Relaxed crystal structures

EuPdZn (Pnma), relaxed in r2SCAN:
{"group": "Pnma", "cell": {"a": 7.238, "b": 4.475, "c": 7.764}, "sites": [["Eu", "4c", 0.0125, 0.25, 0.1954], ["Pd", "4c", 0.2958, 0.25, 0.9013], ["Zn", "4c", 0.169, 0.25, 0.5785]]}

LiPd2Zn (Fm-3m), no spin, relaxed in r2SCAN:
{"group": "Fm-3m", "cell": {"a": 5.983}, "sites": [["Li", "4a", 0, 0, 0], ["Zn", "4b", 0.5, 0.5, 0.5], ["Pd", "8c", 0.25, 0.25, 0.25]]}

RhPd3Zn4 (Im-3m), relaxed in r2SCAN:
{"group": "Im-3m", "cell": {"a": 6.03}, "sites": [["Rh", "2a", 0, 0, 0], ["Pd", "6b", 0, 0.5, 0.5], ["Zn", "8c", 0.25, 0.25, 0.25]]}

NiPdZn2 (Fm-3m), relaxed in r2SCAN:
{"group": "Fm-3m", "cell": {"a": 5.899}, "sites": [["Ni", "4a", 0, 0, 0], ["Pd", "4b", 0.5, 0.5, 0.5], ["Zn", "8c", 0.25, 0.25, 0.25]]}

PdZn (Pm-3m), no spin, relaxed in r2SCAN:
{"group": "Pm-3m", "cell": {"a": 3.031}, "sites": [["Pd", "1a", 0, 0, 0], ["Zn", "1b", 0.5, 0.5, 0.5]]}

LaPdZn (P-62m), relaxed in r2SCAN:
{"group": "P-62m", "cell": {"a": 7.462, "c": 4.067}, "sites": [["La", "3f", 0.5879, 0, 0], ["Zn", "3g", 0.2324, 0, 0.5], ["Pd", "1a", 0, 0, 0], ["Pd", "2d", "1/3", "2/3", 0.5]]}

RhPd4Zn5 (P4/mmm), relaxed in r2SCAN:
{"group": "P4/mmm", "cell": {"a": 3.054, "c": 14.764}, "sites": [["Rh", "1a", 0, 0, 0], ["Pd", "2g", 0, 0, 0.1997], ["Pd", "2g", 0, 0, 0.3999], ["Zn", "2h", 0.5, 0.5, 0.0957], ["Zn", "2h", 0.5, 0.5, 0.2988], ["Zn", "1d", 0.5, 0.5, 0.5]]}

RhPd4Zn5 (P4/m), no spin, relaxed in r2SCAN:
{"group": "P4/m", "cell": {"a": 6.613, "c": 3.145}, "sites": [["Rh", "1a", 0, 0, 0], ["Pd", "4j", 0.4042, 0.1994, 0], ["Zn", "1d", 0.5, 0.5, 0.5], ["Zn", "4k", 0.0995, 0.2936, 0.5]]}

RhPd2Pt2Zn5 (R-3m), no spin, relaxed in r2SCAN:
{"group": "R-3m", "cell": {"a": 4.278, "c": 26.168}, "sites": [["Rh", "3a", 0, 0, 0], ["Pd", "6c", 0, 0, 0.2], ["Pt", "6c", 0, 0, 0.4005], ["Zn", "6c", 0, 0, 0.0989], ["Zn", "6c", 0, 0, 0.3008], ["Zn", "3b", 0, 0, 0.5]]}

RhPd3PtZn5 (R3m), relaxed in r2SCAN:
{"group": "R3m", "cell": {"a": 4.272, "c": 26.163}, "sites": [["Rh", "3a", 0, 0, 0], ["Pd", "3a", 0, 0, 0.2], ["Pt", "3a", 0, 0, 0.4001], ["Pd", "3a", 0, 0, 0.5993], ["Pd", "3a", 0, 0, 0.8004], ["Zn", "3a", 0, 0, 0.099], ["Zn", "3a", 0, 0, 0.3005], ["Zn", "3a", 0, 0, 0.4997], ["Zn", "3a", 0, 0, 0.6989], ["Zn", "3a", 0, 0, 0.9014]]}
